Relaxed point defects in Si3N4 (P31c)

Each is one defect in a periodic cell, named by the atoms that it adds and removes. Nearby atoms may have rearranged, and its site needn't be the most stable one. Unless it was free, the lattice is the bulk crystal's, which may come from another functional.

One interstitial Ga atom (GaN48Si36, net moment 1 μB), relaxed in r2SCAN with the lattice free:
85
Lattice="3.8859 -6.7305 -5.6396 -7.7718 0 -5.6396 3.8859 6.7305 -5.6396" pbc="T T T"
N -0.03 -0.023 -15.278
N -1.698 2.285 -12.573
N -1.172 -2.668 -12.542
Si 0.29 -1.736 -12.45
N 2.853 0.275 -12.54
Si -1.644 0.547 -12.452
Si 1.312 1.091 -12.457
N -0.009 -0.031 -12.447
Si -2.319 -2.942 -11.271
Si -1.361 3.393 -11.28
Si 3.657 -0.557 -11.239
N -2.691 -4.628 -11.067
N 1.25 -2.157 -11.07
N -2.457 -0.078 -11.067
N 5.312 -0.068 -11.07
N 1.207 2.104 -11.067
N -2.634 4.57 -11.067
N -1.203 2.486 -9.791
N 2.723 -4.153 -9.72
N -1.7 -2.373 -9.737
N -4.905 -0.347 -9.737
N 2.847 -0.345 -9.72
Si 0.309 1.617 -9.661
Si -2.606 5.591 -9.661
Si -3.583 -5.056 -9.636
Si 1.318 -1.183 -9.623
Si -1.64 -0.636 -9.636
Si 6.122 -0.614 -9.623
N -0.004 -0.075 -9.638
N -0.004 -4.548 -8.753
N -3.87 2.209 -8.753
N 3.869 2.214 -8.753
Si -0.219 -6.255 -8.458
Si -1.354 -3.505 -8.463
Si -4.098 0.519 -8.463
Si -2.283 2.877 -8.458
Si 5.447 2.861 -8.463
Si 2.498 3.254 -8.458
Si 1.568 -3.898 -8.44
Si 3.646 0.527 -8.44
Si -5.218 3.246 -8.44
N 1.278 1.989 -8.277
N -2.768 4.566 -8.277
N -2.644 -4.656 -8.247
N 1.204 -2.201 -8.241
N -2.456 -0.023 -8.247
N 5.297 -0.006 -8.241
Ga -0.002 4.445 -8.09
N 2.195 -4.445 -6.902
N -1.168 -2.674 -6.933
N -4.91 0.265 -6.933
N 2.858 0.258 -6.902
N -1.703 2.273 -6.901
N 2.731 4.058 -6.901
Si 2.272 -6.177 -6.81
Si 0.309 -1.758 -6.812
N -0.008 -0.053 -6.807
Si -1.639 0.529 -6.818
Si -6.442 1.086 -6.812
Si 1.32 1.058 -6.81
Si 4.209 4.985 -6.818
N -3.887 -2.285 -5.894
N 3.884 -2.285 -5.942
N -0.002 4.445 -5.874
Si 2.531 -3.315 -5.631
Si -2.296 -2.936 -5.641
Si -4.119 -0.581 -5.641
Si 3.669 -0.599 -5.631
Si -1.384 3.385 -5.6
Si 1.608 3.778 -5.6
N 1.257 -2.15 -5.427
N -2.464 -0.068 -5.427
N 1.205 2.1 -5.43
N -1.589 -2.346 -4.151
N -4.984 -0.264 -4.151
N 2.714 -4.136 -4.098
N 2.197 4.374 -4.081
Si 1.332 -1.163 -3.996
Si -1.594 -0.602 -4.021
N 0.029 -0.027 -3.999
Si 0.327 1.672 -3.984
N 1.209 -2.177 -2.607
N -2.4 0.051 -2.638
N 1.265 2.082 -2.602
N 0.012 -0.041 -1.168
